Relaxed surfaces of V3MoO6 (R3)

Miller indices refer to the conventional cell with roughly a = 5.1 Å, c = 14.1 Å. A slab's termination, or an adsorbate's site, needn't be the most stable one. Unless it was free, the lattice is the bulk crystal's, which may come from another functional.

A (01-12) slab (6 Mo, 36 O and 18 V atoms), relaxed in r2SCAN with the first 20 atoms held:
60
Lattice="4.9911 0 0 0 11.1287 0 0 0 24.3608" pbc="T T F"
O 4.184 0.068 10.988
O 3.242 2.8 10.999
O 4.184 5.632 10.988
O 3.242 8.364 10.999
V 2.496 0.939 11.459
Mo 0 3.755 11.479
V 2.496 6.503 11.459
Mo 0 9.319 11.479
O 0.947 2.081 12.187
O 1.61 4.913 12.177
O 0.947 7.645 12.187
O 1.61 10.477 12.177
V 0 0.477 12.864
V 2.496 3.278 12.875
V 0 6.042 12.864
V 2.496 8.842 12.875
O 3.297 1.411 13.294
O 3.297 6.976 13.294
O 4.189 4.188 13.373
O 4.189 9.753 13.373
O 0.721 4.894 7.263
O 0.721 10.459 7.263
O 1.581 2.146 7.366
O 1.581 7.71 7.366
V 0.076 3.148 7.816
V 0.076 8.712 7.816
Mo 2.289 0.337 7.893
Mo 2.289 5.901 7.893
O 4.016 1.537 8.392
O 3.402 4.251 8.4
O 4.016 7.102 8.392
O 3.402 9.815 8.4
V 2.47 2.66 9.145
V 4.98 5.463 9.107
V 2.47 8.224 9.145
V 4.98 11.027 9.107
O 0.807 3.628 9.601
O 0.807 9.192 9.601
O 1.658 0.845 9.712
O 1.658 6.409 9.712
O 0.793 0.484 14.651
O 1.709 3.371 14.674
O 0.793 6.048 14.651
O 1.709 8.935 14.674
Mo 2.477 1.494 15.229
V 4.982 4.24 15.229
Mo 2.477 7.058 15.229
V 4.982 9.804 15.229
O 4.122 2.637 15.93
O 4.122 8.201 15.93
O 3.495 5.469 15.998
O 3.495 11.034 15.998
V 2.435 3.83 16.446
V 2.435 9.395 16.446
V 0.293 1.048 16.469
V 0.293 6.613 16.469
O 0.844 4.82 16.922
O 0.844 10.384 16.922
O 1.705 2.052 17.073
O 1.705 7.616 17.073

A (0001) slab (4 Mo, 24 O and 12 V atoms, net moment 0.2 μB), relaxed in r2SCAN with the first 20 atoms held:
40
Lattice="4.9911 0 0 -2.4955 4.3224 0 0 0 33.2875" pbc="T T F"
V 2.496 1.441 12.05
O 0.802 1.557 13.071
O -1.548 2.85 13.071
O 0.747 4.238 13.071
Mo 0 0 14.137
V 0 2.882 14.451
O 1.61 0.003 15.488
O 4.184 1.393 15.488
O 1.693 2.927 15.488
V 2.496 1.441 16.477
V 0 0 16.81
O 3.297 0.116 17.831
O 0.947 1.409 17.831
O 3.242 2.798 17.831
Mo 0 2.882 18.897
V 2.496 1.441 19.211
O -0.803 1.486 20.248
O 1.61 2.884 20.248
O -0.807 4.275 20.248
V 0 0 21.237
V 0 2.882 7.808
O 0.776 1.382 8.275
O -1.686 2.96 8.275
O 0.911 4.303 8.275
Mo 2.496 1.441 9.435
V 0 0 9.559
O 1.679 0.04 10.714
O 4.118 1.434 10.714
O 1.691 2.849 10.714
V 0 2.882 11.719
V 0 2.882 21.56
O 0.763 1.36 22.595
O -1.699 2.981 22.595
O 0.936 4.303 22.595
Mo 2.496 1.441 23.711
V 0 0 23.929
O 1.645 0.021 25.043
O 4.15 1.414 25.043
O 1.691 2.887 25.043
V 0 2.882 25.486

A (10-14) slab (8 Mo, 48 O and 24 V atoms), relaxed in r2SCAN with the first 36 atoms held:
80
Lattice="4.9911 0 0 0 14.9496 0 0 0 25.6408" pbc="T T F"
O 4.189 3.113 10.933
O 0.802 6.772 10.917
O 4.189 10.588 10.933
O 0.802 14.247 10.917
Mo 0 1.176 11.086
V 0 4.889 11.117
Mo 0 8.651 11.086
V 0 12.363 11.117
V 2.496 2.487 11.761
V 2.496 6.211 11.778
V 2.496 9.962 11.761
V 2.496 13.686 11.778
O 1.688 4.296 11.91
O 1.688 11.77 11.91
O 3.242 0.563 11.961
O 3.242 8.037 11.961
O 0.947 1.633 12.846
O 4.106 5.367 12.795
O 0.947 9.108 12.846
O 4.106 12.842 12.795
O 3.297 2.63 13.669
O 1.693 6.446 13.686
O 3.297 10.105 13.669
O 1.693 13.92 13.686
Mo 2.496 4.509 13.839
Mo 2.496 11.984 13.839
V 2.496 0.746 13.869
V 2.496 8.221 13.869
V 0 2.069 14.53
V 0 5.82 14.514
V 0 9.544 14.53
V 0 13.295 14.514
O 4.184 0.153 14.662
O 0.747 3.895 14.714
O 4.184 7.628 14.662
O 0.747 11.37 14.714
O 4.25 6.057 7.466
O 4.25 13.532 7.466
O 3.2 3.292 8.121
O 3.2 10.766 8.12
O 1.789 7.246 8.202
O 1.789 14.72 8.203
Mo 2.533 5.278 8.372
Mo 2.534 12.753 8.372
V 2.57 1.484 8.556
V 2.571 8.959 8.556
V 0.136 6.53 8.832
V 0.135 14.005 8.833
O 4.329 0.926 9.063
V 4.839 2.9 9.107
O 4.329 8.401 9.063
V 4.839 10.375 9.107
O 0.766 4.66 9.192
O 0.766 12.134 9.192
O 1.578 2.06 10.008
O 3.505 5.804 10.036
O 1.578 9.534 10.008
O 3.505 13.278 10.036
O 1.551 1.184 15.578
O 3.495 4.938 15.635
O 1.551 8.659 15.578
O 3.495 12.413 15.635
O 4.171 2.37 16.474
O 0.691 5.988 16.522
O 4.171 9.844 16.474
O 0.691 13.463 16.522
V 0.186 4.014 16.603
V 0.186 11.489 16.603
Mo 4.907 0.448 16.719
Mo 4.908 7.923 16.719
V 2.49 5.486 17.06
V 2.49 12.961 17.06
V 2.473 1.659 17.248
V 2.473 9.134 17.248
O 3.186 7.216 17.445
O 3.186 14.691 17.445
O 1.779 3.675 17.513
O 1.779 11.15 17.513
O 0.81 0.894 18.192
O 0.81 8.369 18.192

A (11-20) slab (10 Mo, 60 O and 30 V atoms), relaxed in r2SCAN with the first 32 atoms held:
100
Lattice="8.6448 0 0 -2.8816 9.5201 0 0 0 26.395" pbc="T T F"
O 4.238 3.324 11.418
O -1.525 8.084 11.418
O 1.557 3.324 11.473
O 4.438 8.084 11.473
O 7.172 3.324 11.618
O 1.409 8.084 11.618
O 5.766 0.981 12.281
O 0.003 5.741 12.281
O 0.045 0.981 12.364
O 2.834 0.981 12.359
O 2.927 5.741 12.364
O 5.715 5.741 12.359
V 7.204 1.97 13.167
V 1.441 2.303 13.167
Mo 4.322 4.389 13.167
V 7.204 4.704 13.167
V 1.441 6.73 13.167
V 4.322 7.063 13.167
Mo -1.441 9.149 13.167
V 1.441 9.464 13.167
O -0.084 3.324 13.913
O 2.798 8.084 13.913
O 5.879 3.324 13.968
O 0.116 8.084 13.968
O 2.85 3.324 14.114
O 5.731 8.084 14.114
O 1.444 0.981 14.777
O 4.325 5.741 14.777
O 4.367 0.981 14.86
O 7.156 0.981 14.855
O -1.396 5.741 14.86
O 1.393 5.741 14.855
O 0.072 1.031 7.437
O 2.953 5.791 7.437
O 2.839 0.907 7.474
O 5.769 0.991 7.458
O 5.721 5.667 7.474
O 0.006 5.751 7.458
V 7.198 1.842 8.142
V 1.435 6.603 8.142
V 4.383 0.107 8.186
V 1.452 2.231 8.235
V -1.381 4.867 8.186
V 4.333 6.991 8.235
Mo 4.304 4.436 8.304
Mo -1.459 9.196 8.304
O -0.11 3.322 8.85
O 2.772 8.082 8.85
O 5.919 3.353 8.932
O 0.155 8.113 8.932
O 2.829 3.31 9.123
O 5.71 8.07 9.123
O 1.427 1.005 9.797
O 4.308 5.765 9.797
O 4.368 0.987 9.91
O 7.149 1.016 9.878
O -1.396 5.747 9.91
O 1.385 5.776 9.878
Mo 0.001 4.385 10.645
Mo 2.883 9.145 10.645
V 2.893 1.996 10.696
V 5.774 2.319 10.657
V 2.856 4.685 10.672
V 5.774 6.756 10.696
V 0.011 7.079 10.657
V 5.738 9.445 10.672
V 5.747 2.273 15.616
Mo 0.039 4.393 15.641
V -0.016 7.033 15.616
Mo 2.921 9.153 15.641
V 2.852 1.944 15.682
V 2.87 4.686 15.699
V 5.734 6.704 15.682
V 5.752 9.446 15.699
O 4.248 3.322 16.403
O -1.515 8.082 16.403
O 1.542 3.271 16.466
O 7.185 3.278 16.503
O 1.422 8.038 16.503
O 4.424 8.031 16.466
O 5.772 0.978 17.316
O 0.009 5.738 17.316
O 0.098 0.969 17.523
O 2.752 0.952 17.48
O 2.98 5.729 17.523
O 5.633 5.712 17.48
V 7.219 4.627 17.941
V 1.455 9.387 17.941
V 7.19 2.048 18.041
V 1.427 6.808 18.041
V 1.419 2.44 18.215
Mo 4.196 4.161 18.204
V 4.301 7.2 18.215
Mo -1.568 8.921 18.204
O -0.139 3.285 18.827
O 5.873 3.388 18.803
O 2.743 8.045 18.827
O 0.11 8.148 18.803
O 2.854 3.333 19.126
O 5.735 8.093 19.126
